Relaxed structures: Fm-3m Na2S(111) on Imm2 SrSi6N8(010)

2 cells of Na2S(111) on 1 of SrSi6N8(010), with [10-1] along [001]; the film is strained by +5.0% and −0.9% in the plane and −1.1% along its normal. The learned potential PET-MAD placed the film on the substrate, for up to three pairs of terminations. DFT then relaxed up to 6 Å on each side of the interface, with the rest of the substrate held and the rest of the film rigid, and the same atoms of each slab alone.

The interface (32 N, 20 Na, 10 S, 24 Si and 4 Sr atoms), relaxed in r2SCAN+rVV10:
90
Lattice="4.8067 0 0 0 7.8632 0 0 0 50.4" pbc="T T F"
N 2.942 1.517 6.9
N 2.941 6.347 6.898
N 0.566 0.003 6.983
Si 2.269 0.001 7.368
Si 4.491 1.415 7.401
Si 4.492 6.452 7.397
Sr 2.422 3.936 8.536
N 0.28 2.337 8.632
N 0.281 5.532 8.629
Si 2.309 0 9.777
Si 4.748 1.608 10.142
Si 4.749 6.256 10.141
N 0.639 0 10.313
N 3.047 1.431 10.455
N 3.048 6.43 10.455
N 0.65 2.502 11.436
N 0.65 5.361 11.435
N 3.057 3.931 11.558
Si 2.355 2.335 11.776
Si 2.356 5.527 11.776
Si 4.715 3.932 12.082
Sr 0 0 13.26
N 2.671 1.637 13.26
N 2.671 6.226 13.26
Si 4.715 3.932 14.437
Si 2.349 2.332 14.747
Si 2.349 5.532 14.747
N 3.054 3.932 14.961
N 0.646 2.5 15.088
N 0.646 5.363 15.088
N 3.05 1.431 16.065
N 3.05 6.432 16.065
N 0.65 0 16.192
Si 4.753 1.6 16.407
Si 4.753 6.263 16.407
Si 2.312 0 16.716
N 0.268 2.294 17.894
Sr 2.403 3.932 17.894
N 0.268 5.569 17.894
Si 2.312 0 19.071
Si 4.755 1.6 19.387
Si 4.762 6.262 19.378
N 0.653 7.861 19.596
N 3.053 6.42 19.69
N 3.055 1.415 19.75
N 0.642 2.485 20.721
N 0.655 5.347 20.681
N 3.046 3.914 20.825
Si 2.358 5.52 20.988
Si 2.346 2.311 21.073
Si 4.709 3.928 21.377
N 2.735 6.226 22.485
Sr 4.801 0.118 22.552
N 2.66 1.601 22.566
Si 4.71 3.924 23.745
Si 2.148 5.285 23.696
Si 2.219 2.252 24.061
N 3.019 3.904 24.219
N 0.584 2.499 24.331
N 0.619 5.428 24.286
S 2.685 0.887 25.774
Na 0.141 6.862 26.021
Na 2.346 4.108 26.487
Na 0.11 2.205 26.583
S 4.8 4.824 27.898
Na 2.421 5.805 28.913
Na 0.032 4.544 30.626
Na 2.461 0.846 30.83
S 2.446 6.01 31.602
S 0.054 2.019 31.66
Na 2.452 3.341 32.554
Na 0.048 7.273 32.554
Na 0.048 2.062 34.43
Na 2.451 5.994 34.43
S 2.451 3.358 35.343
S 0.048 7.29 35.343
Na 2.452 0.72 36.253
Na 0.048 4.652 36.253
Na 2.451 3.373 38.129
Na 0.048 7.304 38.129
S 2.451 0.737 39.042
S 0.048 4.669 39.042
Na 0.041 2.027 39.949
Na 2.444 5.959 39.949
Na 2.46 0.765 41.807
Na 0.056 4.697 41.807
S 0.05 2.062 42.765
S 2.454 5.993 42.765
Na 2.453 3.36 43.578
Na 0.049 7.292 43.578

The strained slab of Fm-3m Na2S(111) alone (20 Na and 10 S atoms), relaxed in r2SCAN+rVV10:
30
Lattice="4.8067 0 0 0 7.8632 0 0 0 30.24" pbc="T T F"
Na 2.474 3.372 6.897
Na 0.072 7.302 6.902
S 2.477 0.747 7.708
S 0.077 4.675 7.707
Na 0.072 2.047 8.664
Na 2.481 5.977 8.659
Na 2.46 0.778 10.506
Na 0.064 4.707 10.51
S 0.066 2.069 11.427
S 2.469 6.003 11.422
Na 2.47 3.362 12.319
Na 0.067 7.293 12.319
Na 0.067 2.083 14.195
Na 2.47 6.014 14.195
S 2.47 3.379 15.109
S 0.067 7.31 15.109
Na 2.47 0.741 16.018
Na 0.067 4.672 16.018
Na 2.47 3.393 17.895
Na 0.067 7.325 17.895
S 2.47 0.757 18.808
S 0.067 4.689 18.808
Na 0.06 2.048 19.715
Na 2.463 5.979 19.715
Na 2.478 0.786 21.572
Na 0.075 4.717 21.572
S 0.069 2.082 22.53
S 2.473 6.014 22.53
Na 2.471 3.38 23.343
Na 0.068 7.312 23.343
